Relaxed structures: P63mc BeO(11-20) on R-3m RbLaSe2(10-14)

2 cells of BeO(11-20) on 1 of RbLaSe2(10-14), with [0001] along [1-210]; the film is strained by +1.8% and +1.0% in the plane and −0.4% along its normal. The learned potential PET-MAD placed the film on the substrate, for up to three pairs of terminations. DFT then relaxed up to 6 Å on each side of the interface, with the rest of the substrate held and the rest of the film rigid, and the same atoms of each slab alone.

The interface (48 Be, 6 La, 48 O, 6 Rb and 12 Se atoms), relaxed in r2SCAN+rVV10:
120
Lattice="4.4428 0 0 0 9.4079 0 0 0 48" pbc="T T F"
Se 0 1.649 7.267
Rb 2.224 8.343 7.346
La 2.22 3.541 7.647
Se 4.439 5.635 7.654
Se 2.219 3.689 10.551
La 4.44 5.773 10.643
Rb 4.442 1.017 10.652
Se 2.215 7.802 10.84
Se 0 5.765 13.682
Rb 2.221 3.114 13.877
La 2.221 7.818 13.877
Se 0 0.463 14.072
Se 2.221 7.863 16.908
La 0 0.508 17.102
Rb 0 5.212 17.102
Se 2.221 2.561 17.297
Se 0.008 0.511 20.107
La 2.23 2.563 20.328
Rb 2.233 7.266 20.353
Se 0.01 4.631 20.549
Se 2.229 2.523 23.309
Rb 0.014 9.332 23.422
La 4.44 4.625 23.532
Se 2.312 6.584 23.785
Be 2.186 5.633 26.066
O 0.624 0.95 26.185
O 2.872 4.18 26.165
O 0.599 5.581 26.151
O 2.862 8.928 26.175
Be 2.155 0.884 26.303
Be 4.358 9.02 26.421
Be 4.338 4.291 26.519
Be 0.037 1.786 27.43
O 2.808 1.804 27.447
Be 2.264 3.354 27.407
Be 0.026 6.487 27.379
O 2.8 6.496 27.388
O 0.591 8.028 27.44
Be 2.268 8.037 27.382
O 0.597 3.318 27.499
O 0.583 0.979 28.808
Be 2.259 0.988 28.809
O 2.812 4.139 28.8
O 0.577 5.692 28.785
Be 2.256 5.705 28.76
Be 0.036 8.824 28.827
O 2.808 8.832 28.795
Be 0.038 4.132 28.856
Be 0.036 1.77 30.133
O 2.807 1.783 30.131
O 0.589 3.333 30.148
Be 2.263 3.347 30.128
Be 0.035 6.476 30.12
O 2.805 6.483 30.116
O 0.587 8.036 30.135
Be 2.262 8.042 30.123
O 0.584 0.986 31.467
Be 2.26 0.988 31.467
Be 0.039 4.127 31.467
O 2.806 4.129 31.467
O 0.584 5.69 31.467
Be 2.26 5.692 31.467
Be 0.039 8.831 31.467
O 2.806 8.833 31.467
Be 0.039 1.775 32.806
O 2.806 1.778 32.806
O 0.584 3.337 32.806
Be 2.26 3.341 32.806
Be 0.039 6.479 32.806
O 2.806 6.481 32.806
O 0.584 8.041 32.806
Be 2.26 8.044 32.806
O 0.584 0.986 34.145
Be 2.26 0.988 34.145
Be 0.039 4.127 34.145
O 2.806 4.129 34.145
O 0.584 5.69 34.145
Be 2.26 5.692 34.145
Be 0.039 8.831 34.145
O 2.806 8.833 34.145
Be 0.039 1.775 35.483
O 2.806 1.778 35.484
O 0.584 3.337 35.484
Be 2.26 3.341 35.484
Be 0.039 6.479 35.483
O 2.806 6.481 35.484
O 0.584 8.041 35.484
Be 2.26 8.044 35.484
O 0.584 0.986 36.822
Be 2.26 0.988 36.823
Be 0.039 4.127 36.822
O 2.806 4.129 36.822
O 0.584 5.69 36.822
Be 2.26 5.692 36.823
Be 0.039 8.831 36.822
O 2.806 8.833 36.822
Be 0.034 1.778 38.136
Be 2.255 3.337 38.136
Be 0.034 6.482 38.136
Be 2.255 8.041 38.136
O 2.807 1.774 38.151
O 0.584 3.34 38.15
O 2.807 6.478 38.151
O 0.584 8.044 38.15
O 0.589 0.984 39.51
Be 2.263 0.973 39.539
Be 0.042 4.142 39.538
O 2.812 4.13 39.51
O 0.589 5.688 39.51
Be 2.263 5.677 39.539
Be 0.042 8.846 39.538
O 2.812 8.834 39.51
Be 4.365 1.95 40.602
Be 2.145 3.166 40.603
Be 4.365 6.654 40.602
Be 2.145 7.87 40.603
O 2.855 1.814 40.779
O 0.634 3.301 40.778
O 2.855 6.518 40.779
O 0.634 8.005 40.778

The strained slab of P63mc BeO(11-20) alone (48 Be and 48 O atoms), relaxed in r2SCAN+rVV10:
96
Lattice="4.4428 0 0 0 9.4079 0 0 0 28" pbc="T T F"
O 0.637 0.916 6.69
O 2.859 4.138 6.69
O 0.637 5.62 6.691
O 2.859 8.842 6.691
Be 2.148 0.785 6.861
Be 4.37 4.27 6.861
Be 2.148 5.489 6.861
Be 4.37 8.974 6.861
Be 0.049 1.759 7.924
Be 2.271 3.296 7.924
Be 0.049 6.462 7.924
Be 2.271 8.001 7.925
O 2.815 1.748 7.958
O 0.594 3.307 7.958
O 2.815 6.453 7.957
O 0.593 8.01 7.958
O 0.591 0.958 9.322
Be 2.265 0.958 9.334
Be 0.043 4.097 9.335
O 2.812 4.097 9.322
O 0.591 5.662 9.322
Be 2.265 5.662 9.335
Be 0.044 8.801 9.335
O 2.813 8.801 9.322
Be 0.045 6.447 10.65
Be 2.267 8.015 10.65
Be 0.045 1.744 10.65
O 2.815 1.75 10.654
O 0.594 3.305 10.654
Be 2.267 3.311 10.65
O 2.815 6.454 10.655
O 0.594 8.009 10.655
O 0.591 0.955 11.989
Be 2.267 0.958 11.99
Be 0.045 4.096 11.989
O 2.812 4.099 11.989
O 0.591 5.659 11.989
Be 2.267 5.662 11.99
Be 0.045 8.8 11.989
O 2.812 8.803 11.989
Be 0.045 1.744 13.328
O 2.812 1.747 13.328
O 0.591 3.307 13.328
Be 2.267 3.31 13.328
Be 0.045 6.448 13.328
O 2.812 6.451 13.328
O 0.591 8.011 13.328
Be 2.267 8.014 13.328
O 0.591 0.955 14.667
Be 2.267 0.958 14.667
Be 0.045 4.096 14.667
O 2.812 4.099 14.667
O 0.591 5.659 14.667
Be 2.267 5.662 14.667
Be 0.045 8.8 14.667
O 2.812 8.803 14.667
Be 0.045 1.744 16.006
O 2.812 1.747 16.006
O 0.591 3.307 16.006
Be 2.267 3.31 16.006
Be 0.045 6.448 16.006
O 2.812 6.451 16.006
O 0.591 8.011 16.006
Be 2.267 8.014 16.006
O 0.591 0.955 17.345
Be 2.267 0.958 17.345
Be 0.045 4.096 17.345
O 2.812 4.099 17.345
O 0.591 5.659 17.345
Be 2.267 5.662 17.345
Be 0.045 8.8 17.345
O 2.812 8.803 17.345
Be 0.04 1.748 18.658
O 2.813 1.744 18.673
O 0.591 3.31 18.673
Be 2.262 3.307 18.658
O 2.813 6.448 18.673
Be 0.04 6.452 18.658
O 0.591 8.014 18.673
Be 2.262 8.011 18.658
O 0.596 0.954 20.032
O 2.818 4.1 20.032
O 0.596 5.658 20.032
O 2.818 8.804 20.032
Be 2.27 0.943 20.062
Be 0.049 4.112 20.06
Be 2.27 5.647 20.062
Be 0.049 8.816 20.06
Be 4.372 1.92 21.124
Be 2.152 3.136 21.125
Be 4.372 6.624 21.124
Be 2.152 7.84 21.125
O 2.862 1.784 21.301
O 0.641 3.271 21.3
O 2.862 6.487 21.301
O 0.641 7.975 21.3
